Relaxed structures: La2NiAl4Ge2

Films of La2NiAl4Ge2 with (100) faces were cut to different thicknesses. Each has the bulk's composition, and bare surfaces. Indices refer to the conventional cell of the ordered crystal (I4/mmm). The in-plane lattice was held at the bulk's, and all atoms relaxed.

La2NiAl4Ge2 (I4/mmm), relaxed in r2SCAN+rVV10:
{"group": "I4/mmm", "cell": {"a": 4.249, "c": 19.926}, "sites": [["Al", "8g", 0, 0.5, 0.0646], ["Ge", "4e", 0, 0, 0.3463], ["La", "4e", 0, 0, 0.1843], ["Ni", "2a", 0, 0, 0]]}

The (100) surface of La2NiAl4Ge2 (I4/mmm), 4.2 Å film, relaxed in r2SCAN:
18
Lattice="19.9837 0 0 0 4.2618 0 0 0 15.1163" pbc="T T F"
Al 8.645 0 6.181
Al 11.339 0 6.181
La 6.209 2.131 6.243
Ni 9.992 2.131 6.235
La 13.775 2.131 6.243
Ge 3.003 2.131 6.822
Ge 16.981 2.131 6.822
Al 1.306 0 6.877
Al 18.678 0 6.877
Al 8.686 2.131 8.239
Al 11.298 2.131 8.239
Ge 6.989 0 8.294
Ge 12.995 0 8.294
Ni 0 0 8.881
La 3.783 0 8.873
La 16.201 0 8.873
Al 1.347 2.131 8.936
Al 18.637 2.131 8.936

The (100) surface of La2NiAl4Ge2 (I4/mmm), 4.2 Å film, relaxed in PBEsol:
18
Lattice="19.8027 0 0 0 4.2325 0 0 0 15.1163" pbc="T T F"
Al 8.558 0 6.197
Al 11.244 0 6.197
La 6.139 2.116 6.276
Ni 9.901 2.116 6.251
La 13.663 2.116 6.276
Ge 3.008 2.116 6.812
Ge 16.795 2.116 6.812
Al 1.306 0 6.863
Al 18.496 0 6.863
Ge 6.893 0 8.305
Ge 12.909 0 8.305
Al 8.595 2.116 8.254
Al 11.208 2.116 8.254
La 3.762 0 8.841
La 16.041 0 8.841
Ni 0 0 8.865
Al 1.343 2.116 8.919
Al 18.46 2.116 8.919

The (100) surface of La2NiAl4Ge2 (I4/mmm), 4.2 Å film, relaxed in r2SCAN+rVV10:
18
Lattice="19.9271 0 0 0 4.2485 0 0 0 15.1163" pbc="T T F"
Al 8.618 0 6.176
Al 11.309 0 6.176
La 6.182 2.124 6.238
Ni 9.964 2.124 6.233
La 13.745 2.124 6.238
Ge 2.998 2.124 6.827
Ge 16.929 2.124 6.827
Al 1.305 0 6.879
Al 18.622 0 6.879
Al 8.658 2.124 8.237
Al 11.269 2.124 8.237
Ge 6.966 0 8.29
Ge 12.961 0 8.29
Ni 0 0 8.883
La 3.782 0 8.879
La 16.146 0 8.879
Al 1.346 2.124 8.941
Al 18.581 2.124 8.941

The (100) surface of La2NiAl4Ge2 (I4/mmm), 6.3 Å film, relaxed in r2SCAN:
27
Lattice="19.9837 0 0 0 4.2618 0 0 0 17.2326" pbc="T T F"
La 6.361 2.131 6.442
La 13.623 2.131 6.442
Al 1.319 0 6.507
Al 18.665 0 6.507
Ge 2.881 2.131 6.475
Ge 17.102 2.131 6.475
Al 8.711 0 6.566
Al 11.273 0 6.566
Ni 9.992 2.131 6.701
Ni 0 0 8.616
La 3.703 0 8.616
Ge 6.786 0 8.616
Ge 13.197 0 8.616
La 16.281 0 8.616
Al 1.313 2.131 8.616
Al 8.664 2.131 8.616
Al 11.32 2.131 8.616
Al 18.671 2.131 8.616
Ni 9.992 2.131 10.532
Al 1.319 0 10.725
Al 8.711 0 10.667
Al 11.273 0 10.667
Al 18.665 0 10.725
Ge 2.881 2.131 10.758
La 6.361 2.131 10.79
La 13.623 2.131 10.79
Ge 17.102 2.131 10.758

The (100) surface of La2NiAl4Ge2 (I4/mmm), 6.3 Å film, relaxed in PBEsol:
27
Lattice="19.8027 0 0 0 4.2325 0 0 0 17.2326" pbc="T T F"
Al 1.322 0 6.518
Al 18.481 0 6.518
Ge 2.891 2.116 6.486
La 6.26 2.116 6.487
La 13.542 2.116 6.487
Ge 16.912 2.116 6.486
Al 8.615 0 6.581
Al 11.187 0 6.581
Ni 9.901 2.116 6.693
Ni 0 0 8.616
La 3.693 0 8.616
Ge 6.71 0 8.616
Ge 13.093 0 8.616
La 16.11 0 8.616
Al 1.316 2.116 8.616
Al 8.572 2.116 8.616
Al 11.231 2.116 8.616
Al 18.487 2.116 8.616
Ni 9.901 2.116 10.54
Al 1.322 0 10.715
Al 8.615 0 10.651
Al 11.187 0 10.651
Al 18.481 0 10.715
Ge 2.891 2.116 10.747
La 6.26 2.116 10.745
La 13.542 2.116 10.745
Ge 16.912 2.116 10.747

The (100) surface of La2NiAl4Ge2 (I4/mmm), 6.3 Å film, relaxed in r2SCAN+rVV10:
27
Lattice="19.9271 0 0 0 4.2485 0 0 0 17.2326" pbc="T T F"
La 6.331 2.124 6.445
La 13.596 2.124 6.445
Al 1.319 0 6.51
Al 18.608 0 6.51
Ge 2.882 2.124 6.478
Ge 17.045 2.124 6.478
Al 8.683 0 6.569
Al 11.244 0 6.569
Ni 9.964 2.124 6.702
Ni 0 0 8.616
La 3.701 0 8.616
Ge 6.769 0 8.616
Ge 13.159 0 8.616
La 16.226 0 8.616
Al 1.312 2.124 8.616
Al 8.636 2.124 8.616
Al 11.291 2.124 8.616
Al 18.615 2.124 8.616
Ni 9.964 2.124 10.531
Al 1.319 0 10.722
Al 8.683 0 10.664
Al 11.244 0 10.664
Al 18.608 0 10.722
Ge 2.882 2.124 10.755
La 6.331 2.124 10.788
La 13.596 2.124 10.788
Ge 17.045 2.124 10.755

The (100) surface of La2NiAl4Ge2 (I4/mmm), 8.5 Å film, relaxed in r2SCAN:
36
Lattice="19.9837 0 0 0 4.2618 0 0 0 19.3489" pbc="T T F"
La 6.39 2.131 6.334
La 13.594 2.131 6.334
Al 1.283 0 6.545
Al 8.705 0 6.451
Al 11.279 0 6.451
Al 18.701 0 6.545
Ge 2.825 2.131 6.533
Ge 17.159 2.131 6.533
Ni 9.992 2.131 6.619
Ge 6.854 0 8.517
Ge 13.13 0 8.517
Al 8.67 2.131 8.531
Al 11.314 2.131 8.531
La 3.688 0 8.615
La 16.295 0 8.615
Al 1.302 2.131 8.704
Al 18.681 2.131 8.704
Ni 0 0 8.775
Al 8.689 0 10.645
Al 11.294 0 10.645
Ni 9.992 2.131 10.573
La 6.304 2.131 10.734
La 13.68 2.131 10.734
Al 1.322 0 10.818
Al 18.662 0 10.818
Ge 3.138 2.131 10.832
Ge 16.846 2.131 10.832
Ni 0 0 12.73
Ge 7.167 0 12.816
Ge 12.817 0 12.816
Al 8.709 2.131 12.804
Al 11.275 2.131 12.804
Al 1.287 2.131 12.898
Al 18.697 2.131 12.898
La 3.602 0 13.015
La 16.382 0 13.015

The (100) surface of La2NiAl4Ge2 (I4/mmm), 8.5 Å film, relaxed in PBEsol:
36
Lattice="19.8027 0 0 0 4.2325 0 0 0 19.3489" pbc="T T F"
La 6.275 2.116 6.4
La 13.528 2.116 6.4
Al 8.606 0 6.475
Al 11.197 0 6.475
Ge 2.847 2.116 6.543
Ge 16.955 2.116 6.543
Al 1.303 0 6.586
Al 18.5 0 6.586
Ni 9.901 2.116 6.627
Ge 6.781 0 8.537
Ge 13.022 0 8.537
Al 8.576 2.116 8.548
Al 11.227 2.116 8.548
La 3.684 0 8.64
La 16.119 0 8.64
Al 1.308 2.116 8.709
Al 18.494 2.116 8.709
Ni 0 0 8.755
Al 8.593 0 10.64
Al 11.21 0 10.64
Ni 9.901 2.116 10.594
La 6.217 2.116 10.709
La 13.585 2.116 10.709
Al 1.325 0 10.801
Al 18.477 0 10.801
Ge 3.12 2.116 10.812
Ge 16.682 2.116 10.812
Ni 0 0 12.722
Ge 7.054 0 12.806
Ge 12.749 0 12.806
Al 8.598 2.116 12.763
Al 11.204 2.116 12.763
La 3.627 0 12.949
La 16.176 0 12.949
Al 1.296 2.116 12.874
Al 18.507 2.116 12.874

The (100) surface of La2NiAl4Ge2 (I4/mmm), 8.5 Å film, relaxed in r2SCAN+rVV10:
36
Lattice="19.9271 0 0 0 4.2485 0 0 0 19.3489" pbc="T T F"
La 6.354 2.124 6.341
La 13.574 2.124 6.341
Al 8.676 0 6.455
Al 11.251 0 6.455
Ge 2.828 2.124 6.54
Ge 17.099 2.124 6.54
Al 1.285 0 6.554
Al 18.642 0 6.554
Ni 9.964 2.124 6.621
Ge 6.835 0 8.518
Ge 13.092 0 8.518
Al 8.643 2.124 8.532
Al 11.285 2.124 8.532
La 3.687 0 8.622
La 16.24 0 8.622
Al 1.302 2.124 8.708
Al 18.625 2.124 8.708
Ni 0 0 8.775
Al 8.662 0 10.641
Al 11.265 0 10.641
Ni 9.964 2.124 10.573
La 6.277 2.124 10.726
La 13.651 2.124 10.726
Al 1.321 0 10.817
Al 18.606 0 10.817
Ge 3.128 2.124 10.83
Ge 16.799 2.124 10.83
Ni 0 0 12.728
Ge 7.136 0 12.809
Ge 12.791 0 12.809
Al 8.678 2.124 12.795
Al 11.249 2.124 12.795
Al 1.288 2.124 12.894
Al 18.639 2.124 12.894
La 3.61 0 13.008
La 16.317 0 13.008
